Relaxed structures: Pa-3 PtAs2(100) on Fm-3m RbF(100)

2 cells of PtAs2(100) on 5 of RbF(100), with [01-1] along [01-3]; the film is strained by +4.2% and +4.2% in the plane and −1.9% along its normal. The learned potential PET-MAD placed the film on the substrate, for up to three pairs of terminations. DFT then relaxed up to 6 Å on each side of the interface, with the rest of the substrate held and the rest of the film rigid, and the same atoms of each slab alone.

The interface (64 As, 35 F, 32 Pt and 35 Rb atoms), relaxed in r2SCAN+rVV10:
166
Lattice="3.9514 7.9028 0 -7.9028 3.9514 0 0 0 56" pbc="T T F"
Rb 0 0.001 7.277
F -1.976 1.975 7.33
Rb -3.951 3.952 7.277
Rb 0 3.952 7.277
F -5.927 5.926 7.33
F -1.976 5.927 7.33
F 1.975 5.926 7.33
Rb -3.951 7.904 7.277
Rb 0 7.904 7.277
F -1.976 9.878 7.33
F 0.001 0.005 10.052
Rb -1.966 1.984 10.082
F -3.951 3.956 10.052
F 0.001 3.956 10.052
Rb -5.917 5.936 10.082
Rb -1.966 5.936 10.082
Rb 1.985 5.936 10.082
F -3.951 7.907 10.052
F 0.001 7.907 10.052
Rb -1.966 9.887 10.082
Rb 0 0 12.877
F -1.976 1.976 12.877
Rb -3.951 3.951 12.877
Rb 0 3.951 12.877
F -5.927 5.927 12.877
F -1.976 5.927 12.877
F 1.976 5.927 12.877
Rb -3.951 7.903 12.877
Rb 0 7.903 12.877
F -1.976 9.879 12.877
F 0 0 15.671
Rb -1.976 1.976 15.671
F -3.951 3.951 15.671
F 0 3.951 15.671
Rb -5.927 5.927 15.671
Rb -1.976 5.927 15.671
Rb 1.976 5.927 15.671
F -3.951 7.903 15.671
F 0 7.903 15.671
Rb -1.976 9.879 15.671
Rb 0 0 18.465
F -1.976 1.976 18.465
Rb -3.951 3.951 18.465
Rb 0 3.951 18.465
F -5.927 5.927 18.465
F -1.976 5.927 18.465
F 1.976 5.927 18.465
Rb -3.951 7.903 18.465
Rb 0 7.903 18.465
F -1.976 9.879 18.465
F -3.967 3.96 21.246
F -0.016 0.011 21.279
Rb -1.984 1.986 21.253
F -0.018 3.965 21.28
Rb -5.944 5.945 21.258
Rb -1.985 5.942 21.268
Rb 1.967 5.929 21.275
F -3.963 7.905 21.309
F -0.01 7.915 21.267
Rb -2.003 9.883 21.26
Rb -0.026 0.036 24.046
F -1.997 2.006 24.031
Rb -3.971 3.973 23.972
F -5.95 5.949 24.021
F 1.974 5.939 24.047
Rb -0.014 7.964 24.019
F -1.991 9.906 24.03
Rb -0.008 3.97 24.06
F -1.974 5.956 24.054
Rb -3.956 7.899 24.119
As -2.273 4.073 27.142
As -5.685 4.405 27.138
As 0.243 6.367 27.14
As -4.272 10.003 27.126
Pt -3.818 5.895 27.839
Pt 2.099 7.874 27.841
Pt -1.884 9.923 27.83
Pt 0.111 3.992 27.853
As 0.152 1.464 28.163
As -3.328 2.028 28.163
As -1.82 7.387 28.162
As -5.299 7.952 28.162
As -1.147 4.341 29.92
As -4.612 4.871 29.909
As 1.315 6.85 29.913
As -3.11 10.264 29.907
Pt -3.13 2.855 30.548
Pt -7.088 4.868 30.543
Pt -1.163 6.848 30.547
Pt -5.101 8.784 30.545
As 0.749 3.386 31.195
As -3.67 6.771 31.192
As 2.257 8.747 31.193
As -1.226 9.314 31.197
As -2.719 3.789 32.84
As -6.196 4.377 32.837
As -0.269 6.353 32.837
As -4.695 9.717 32.84
Pt -0.208 3.847 33.499
Pt -4.158 5.823 33.5
Pt 1.769 7.798 33.5
Pt -2.184 9.774 33.499
As -0.15 1.341 34.16
As -3.624 1.926 34.16
As -2.126 7.268 34.16
As -5.6 7.853 34.16
As -1.137 4.308 35.779
As -4.615 4.888 35.781
As 1.312 6.864 35.781
As -3.113 10.235 35.779
Pt -3.173 2.858 36.441
Pt -7.124 4.835 36.44
Pt -1.197 6.811 36.44
Pt -5.149 8.785 36.441
As 0.718 3.391 37.104
As -3.709 6.751 37.101
As 2.218 8.727 37.101
As -1.258 9.318 37.104
As -2.719 3.789 38.724
As -6.196 4.377 38.721
As -0.269 6.353 38.721
As -4.695 9.717 38.724
Pt -0.208 3.847 39.383
Pt -4.158 5.823 39.384
Pt 1.769 7.798 39.384
Pt -2.184 9.774 39.383
As -0.15 1.341 40.044
As -3.624 1.926 40.044
As -2.126 7.268 40.044
As -5.6 7.853 40.044
As -1.137 4.308 41.663
As -4.615 4.888 41.665
As 1.312 6.864 41.665
As -3.113 10.235 41.663
Pt -3.173 2.858 42.325
Pt -7.124 4.835 42.324
Pt -1.197 6.811 42.324
Pt -5.149 8.785 42.325
As 0.718 3.391 42.988
As -3.709 6.751 42.985
As 2.218 8.727 42.985
As -1.258 9.318 42.988
As -2.698 3.816 44.613
As -6.174 4.36 44.611
As -0.246 6.336 44.611
As -4.674 9.743 44.613
Pt -0.215 3.865 45.268
Pt -4.159 5.812 45.267
Pt 1.768 7.788 45.267
Pt -2.19 9.792 45.268
As -0.167 1.369 45.832
As -3.637 1.912 45.834
As -2.143 7.296 45.832
As -5.612 7.839 45.834
As -1.095 4.363 47.665
As -4.564 4.89 47.665
As 1.363 6.866 47.665
As -3.071 10.29 47.665
Pt -3.091 2.811 48.033
Pt -7.094 4.934 48.033
Pt -1.166 6.91 48.033
Pt -5.067 8.738 48.033
As -1.571 0.982 48.712
As 0.929 3.358 48.711
As -3.547 6.909 48.712
As -1.047 9.285 48.711

The strained slab of Pa-3 PtAs2(100) alone (64 As and 32 Pt atoms), relaxed in r2SCAN+rVV10:
96
Lattice="3.9514 7.9028 0 -7.9028 3.9514 0 0 0 35.84" pbc="T T F"
As -2.224 4.096 7.109
As -5.631 4.439 7.108
As 0.296 6.415 7.108
As -4.2 10.024 7.109
Pt 0.154 4.04 7.838
Pt -3.763 5.912 7.838
Pt 2.164 7.888 7.838
Pt -1.822 9.967 7.838
As 0.221 1.494 8.169
As -3.261 2.062 8.17
As -1.755 7.421 8.17
As -5.237 7.989 8.17
As -1.017 4.388 9.93
As -4.49 4.929 9.928
As 1.437 6.905 9.928
As -2.992 10.315 9.93
Pt -3.008 2.908 10.549
Pt -6.969 4.921 10.547
Pt -1.042 6.897 10.547
Pt -4.984 8.835 10.549
As -1.57 0.897 11.202
As 0.875 3.439 11.204
As -3.545 6.824 11.202
As -1.101 9.366 11.204
As -2.587 3.843 12.847
As -6.064 4.431 12.844
As -0.137 6.407 12.844
As -4.563 9.77 12.847
Pt -0.077 3.901 13.506
Pt -4.027 5.876 13.507
Pt 1.9 7.852 13.507
Pt -2.052 9.828 13.506
As -0.018 1.395 14.167
As -3.493 1.98 14.166
As -1.994 7.322 14.167
As -5.468 7.907 14.166
As -1.005 4.361 15.785
As -4.483 4.942 15.787
As 1.444 6.917 15.787
As -2.981 10.288 15.785
Pt -3.041 2.911 16.447
Pt -6.993 4.889 16.447
Pt -1.066 6.864 16.447
Pt -5.017 8.838 16.447
As -1.602 0.878 17.108
As 0.85 3.445 17.111
As -3.577 6.805 17.108
As -1.126 9.372 17.111
As -2.587 3.843 18.731
As -6.064 4.431 18.728
As -0.137 6.407 18.728
As -4.563 9.77 18.731
Pt -0.077 3.901 19.39
Pt -4.027 5.876 19.391
Pt 1.9 7.852 19.391
Pt -2.052 9.828 19.39
As -0.018 1.395 20.051
As -3.493 1.98 20.05
As -1.994 7.322 20.051
As -5.468 7.907 20.05
As -1.005 4.361 21.669
As -4.483 4.942 21.671
As 1.444 6.917 21.671
As -2.981 10.288 21.669
Pt -3.041 2.911 22.331
Pt -6.993 4.889 22.331
Pt -1.066 6.864 22.331
Pt -5.017 8.838 22.331
As -1.602 0.878 22.991
As 0.85 3.445 22.995
As -3.577 6.805 22.991
As -1.126 9.372 22.995
As -2.567 3.87 24.619
As -6.042 4.414 24.618
As -0.115 6.39 24.618
As -4.542 9.797 24.619
Pt -0.083 3.919 25.275
Pt -4.027 5.866 25.274
Pt 1.9 7.842 25.274
Pt -2.059 9.846 25.275
As -0.035 1.423 25.839
As -3.505 1.965 25.841
As -2.011 7.35 25.839
As -5.481 7.893 25.841
As -0.964 4.417 27.672
As -4.433 4.944 27.672
As 1.494 6.919 27.672
As -2.939 10.344 27.672
Pt -2.96 2.865 28.04
Pt -6.962 4.988 28.039
Pt -1.035 6.964 28.039
Pt -4.936 8.792 28.04
As -1.44 1.035 28.719
As 1.06 3.412 28.718
As -3.416 6.962 28.719
As -0.915 9.339 28.718
